Relaxed surfaces of Zr4W2GaB10 (P-6m2)

Miller indices refer to the conventional cell with roughly a = 3.1 Å, c = 21.4 Å. A slab's termination, or an adsorbate's site, needn't be the most stable one. Unless it was free, the lattice is the bulk crystal's, which may come from another functional.

A (0001) slab (10 B, 1 Ga, 2 W and 4 Zr atoms), relaxed in r2SCAN with the first 9 atoms held:
17
Lattice="3.1471 0 0 -1.5736 2.7255 0 0 0 34.1212" pbc="T T F"
Zr 0 0 12.688
B 1.574 0.909 14.484
B 0 1.817 14.484
Zr 0 0 16.268
B 1.574 0.909 18.049
B 0 1.817 18.049
Zr 0 0 19.829
B 1.574 0.909 21.614
B 0 1.817 21.614
Ga 0 1.817 7.34
W 0 0 9.494
B 1.574 0.909 10.914
B 0 1.817 10.923
Zr 0 0 23.424
B 1.574 0.909 25.192
B 0 1.817 25.192
W 0 0 26.565

A (10-16) slab (50 B, 5 Ga, 10 W and 20 Zr atoms), relaxed in r2SCAN with the first 28 atoms held:
85
Lattice="3.1471 0 0 0 26.6933 0 0 0 24.4531" pbc="T T F"
B 1.574 8.255 10.369
B 0 12.744 10.4
B 1.574 17.232 10.43
B 0 21.719 10.46
B 1.574 26.208 10.491
B 1.574 7.146 11.808
B 0 11.631 11.836
Ga 0 2.772 11.866
B 1.574 16.118 11.866
B 0 20.606 11.896
B 1.574 25.091 11.924
W 0 0.097 12.091
Zr 0 9.099 12.172
Zr 1.574 13.598 12.211
Zr 0 18.082 12.239
Zr 1.574 22.581 12.278
W 1.574 4.891 12.359
B 0 6.586 12.523
B 1.574 11.075 12.554
B 0 15.562 12.584
B 1.574 20.049 12.614
B 0 24.538 12.645
Ga 1.574 1.102 14.02
B 0 5.477 13.962
B 1.574 9.961 13.99
B 0 14.449 14.02
B 1.574 18.936 14.05
B 0 23.421 14.078
Ga 0 5.956 7.47
B 1.574 10.445 7.545
B 0 15.074 7.648
B 1.574 1.781 7.671
B 1.574 19.581 7.694
B 0 24.002 7.731
B 0 9.894 7.907
Zr 0 12.452 7.902
Zr 1.574 16.961 7.898
Zr 0 21.44 7.917
W 0 3.323 8.011
Zr 1.574 25.9 7.957
B 0 1.114 8.056
B 1.574 14.463 8.15
W 1.574 8.233 8.155
B 0 18.96 8.208
B 1.574 23.415 8.234
B 0 0.051 9.716
Ga 1.574 4.443 9.739
B 0 8.798 9.686
B 1.574 13.296 9.66
B 0 17.789 9.692
B 1.574 22.267 9.72
W 1.574 1.733 9.948
Zr 1.574 10.775 10.054
Zr 0 15.258 10.086
Zr 1.574 19.745 10.116
W 0 6.54 10.243
Zr 0 24.247 10.156
W 1.574 25.143 14.241
Zr 1.574 7.427 14.296
Zr 0 11.931 14.332
Zr 1.574 16.414 14.362
Zr 0 20.894 14.401
W 0 3.275 14.471
B 1.574 4.918 14.732
B 0 9.407 14.728
B 1.574 13.886 14.756
B 0 18.37 14.785
B 1.574 22.879 14.757
B 0 8.252 16.224
B 1.574 12.71 16.239
B 0 17.193 16.291
W 0 23.347 16.278
W 1.574 1.623 16.42
B 1.574 3.836 16.431
Ga 0 26.088 16.438
Zr 0 5.753 16.489
Zr 1.574 10.23 16.53
Zr 0 14.704 16.552
Zr 1.574 19.183 16.552
B 1.574 7.663 16.724
B 1.574 21.735 16.676
B 0 3.172 16.774
B 0 12.09 16.752
B 1.574 16.586 16.799
B 0 21.149 16.937
